Relaxed crystal structures

CsCoO2 (Immm), relaxed in r2SCAN+U:
{"group": "Immm", "cell": {"a": 6.306, "b": 10.745, "c": 4.848}, "sites": [["Cs", "4g", 0, 0.3227, 0], ["Co", "4i", 0, 0, 0.2497], ["O", "4e", 0.2257, 0, 0], ["O", "4h", 0, 0.1334, 0.5]]}

KCoO2 (C2/c), relaxed in r2SCAN+U:
{"group": "C2/c", "cell": {"a": 7.103, "b": 8.818, "c": 5.016, "beta": 121.99}, "sites": [["K", "4e", 0, 0.3578, 0.25], ["Co", "4e", 0, 0.9609, 0.25], ["O", "8f", 0.1735, 0.0998, 0.1495]]}
